Relaxed point defects in Co3Ge (Cmcm)

Each is one defect in a periodic cell, named by the atoms that it adds and removes. Nearby atoms may have rearranged, and its site needn't be the most stable one. Unless it was free, the lattice is the bulk crystal's, which may come from another functional.

One interstitial H atom (Co36Ge12H, net moment 46.2 μB), relaxed in r2SCAN with the lattice free:
49
Lattice="0 -0.0043 -7.5922 9.3339 3.8201 -3.7939 -18.6679 -15.2805 15.1757" pbc="T T T"
Co 7.561 2.89 -10.407
Ge 3.114 1.217 -6.65
Co 1.736 -0.91 -6.643
Co 7.618 2.923 -6.643
Ge 3.128 -1.235 -4.755
Co 4.504 0.889 -4.754
Co 0.018 -0.788 -4.736
Co -4.812 -4.72 -2.859
Co -3.103 -3.043 -2.857
Ge -0.002 -2.61 -2.861
Co 1.718 -0.906 -2.862
Ge 3.128 1.227 -2.851
Co -1.406 -4.734 -2.85
Co -3.111 -4.595 -0.96
Co -1.395 -2.929 -0.958
Ge 3.114 -1.225 -0.955
Co 0.095 -0.815 -1.02
Co 4.522 0.892 -0.953
Co -7.929 -8.543 0.941
Co -6.217 -6.865 0.931
Co -4.83 -4.717 0.942
Co -1.395 -4.719 0.94
Co -3.111 -3.053 0.942
Ge 0.001 -2.583 0.937
Ge -9.332 -8.885 2.839
Co -6.216 -8.43 2.83
Co -7.922 -6.753 2.836
Co -4.526 -6.741 2.834
Co -3.103 -4.605 2.839
Co -1.406 -2.914 2.832
Co -13.844 -12.361 4.734
Ge -12.463 -10.219 4.736
Co -7.922 -8.536 4.734
Co -6.216 -6.859 4.74
Co -9.239 -10.653 4.796
Ge -12.463 -12.687 6.648
Co -11.049 -10.571 6.625
Ge -9.336 -8.859 6.637
Co -6.217 -8.424 6.639
Co -7.929 -6.745 6.629
Co -4.51 -6.747 6.63
Co -13.86 -12.367 8.53
Co -9.315 -10.68 8.512
Ge -12.463 -10.242 8.509
Co -16.949 -14.383 10.431
Ge -12.463 -12.71 10.422
Co -11.107 -10.539 10.389
H -10.262 -11.462 11.375
Co -16.931 -14.378 14.213

Cu in place of one Co atom (Co47CuGe16, net moment 65.4 μB), relaxed in r2SCAN:
64
Lattice="6.0189 0 7.683 -6.0189 0 7.683 -6.0189 -7.8124 0" pbc="T T T"
Cu -6.017 -6.885 0.961
Co -2.964 -3.047 0.961
Co -4.419 -6.885 2.909
Ge -6.016 -5.072 2.865
Co -3.009 -4.743 2.89
Co -1.374 -2.997 2.895
Ge -2.971 -1.193 2.886
Co 0.003 -0.872 2.927
Co -6.015 -6.969 4.839
Ge -3.006 -6.623 4.802
Co -7.4 -4.835 4.797
Co -4.629 -4.835 4.796
Co -1.383 -4.836 4.81
Co -3.005 -3.079 4.803
Ge 0.004 -2.739 4.836
Co -4.41 -0.94 4.778
Co -1.6 -0.94 4.829
Co 1.609 -0.94 4.828
Co -10.438 -6.884 6.697
Co -7.663 -6.894 6.738
Co -4.366 -6.894 6.737
Co -1.594 -6.884 6.696
Ge -6.014 -5.134 6.728
Ge 0.003 -5.071 6.742
Co -3.002 -4.742 6.715
Co -7.392 -2.997 6.712
Co -4.637 -2.996 6.711
Co -1.403 -2.961 6.734
Co 1.41 -2.962 6.735
Ge -3.039 -1.192 6.721
Ge 3.047 -1.193 6.721
Co 0.004 -0.821 6.765
Co -6.014 -7.002 8.644
Ge -9.075 -6.601 8.645
Ge -2.954 -6.603 8.645
Co -7.41 -4.849 8.645
Co -4.616 -4.85 8.645
Co -1.407 -4.759 8.645
Co 1.412 -4.76 8.645
Co -3.046 -3.044 8.644
Ge -6.014 -2.747 8.644
Ge 0.004 -2.654 8.645
Co -4.446 -0.918 8.644
Co -1.669 -0.906 8.645
Co 1.677 -0.908 8.645
Co 4.452 -0.92 8.645
Co 0.005 -0.822 10.525
Co -7.663 -6.894 10.552
Co -4.366 -6.894 10.552
Co -1.594 -6.885 10.595
Ge -6.014 -5.134 10.562
Co -3.002 -4.742 10.575
Co -4.637 -2.996 10.578
Co -1.403 -2.961 10.555
Co 1.411 -2.962 10.555
Ge -3.04 -1.192 10.568
Co -6.015 -6.969 12.453
Ge -3.006 -6.622 12.487
Co -4.63 -4.835 12.494
Co -3.005 -3.079 12.487
Ge 0.004 -2.738 12.453
Co -1.601 -0.941 12.46
Co -3.009 -4.742 14.4
Co 0.003 -0.872 14.361

Cu in place of one Ge atom (Co48CuGe15, net moment 70.2 μB), relaxed in r2SCAN:
64
Lattice="6.0189 0 7.683 -6.0189 0 7.683 -6.0189 -7.8124 0" pbc="T T T"
Co -6.017 -6.946 0.962
Co -4.496 -4.883 0.962
Co -3.014 -3.026 0.964
Ge -6.02 -5.031 2.795
Co -4.384 -6.858 2.867
Co -2.975 -4.749 2.925
Co -1.386 -2.963 2.875
Ge -2.991 -1.17 2.908
Co 0.005 -0.812 2.868
Co -6.015 -6.926 4.712
Ge -3.005 -6.596 4.801
Co -7.372 -4.824 4.786
Co -4.66 -4.823 4.781
Co -1.352 -4.822 4.821
Co -3.006 -3.089 4.799
Ge 0.006 -2.726 4.797
Co -4.438 -0.924 4.791
Co -1.574 -0.924 4.813
Co 1.583 -0.923 4.816
Co -10.404 -6.858 6.74
Co -7.569 -6.892 6.689
Co -4.458 -6.895 6.688
Co -1.629 -6.862 6.739
Ge -6.011 -5.069 6.741
Co -3.036 -4.756 6.671
Co -7.408 -2.962 6.733
Co -4.615 -2.96 6.731
Co -1.429 -2.979 6.705
Co 1.431 -2.982 6.71
Ge -3.02 -1.159 6.696
Ge 3.028 -1.167 6.699
Ge 0 -5.03 6.812
Co 0.003 -0.942 6.815
Co -6.012 -7.007 8.644
Ge -8.947 -6.669 8.645
Ge -3.084 -6.68 8.645
Co -1.529 -4.884 8.645
Co -7.426 -4.835 8.645
Co -4.59 -4.836 8.645
Co -2.994 -3.015 8.643
Cu -0.003 -2.822 8.644
Ge -6.011 -2.683 8.645
Co -1.611 -0.968 8.644
Co 1.615 -0.976 8.645
Co -4.381 -0.896 8.645
Co 4.392 -0.901 8.645
Ge -6.011 -5.069 10.549
Co 0.002 -0.942 10.474
Co -7.569 -6.891 10.6
Co -4.459 -6.895 10.601
Co -1.63 -6.863 10.551
Co -3.036 -4.757 10.619
Co -4.614 -2.96 10.559
Co -1.43 -2.981 10.583
Co 1.427 -2.983 10.58
Ge -3.019 -1.158 10.593
Ge -3.006 -6.599 12.488
Co -4.659 -4.824 12.509
Co -3.006 -3.09 12.49
Ge 0.004 -2.726 12.494
Co -1.574 -0.924 12.477
Co -6.015 -6.926 12.577
Co -2.975 -4.752 14.364
Co 0.004 -0.812 14.423
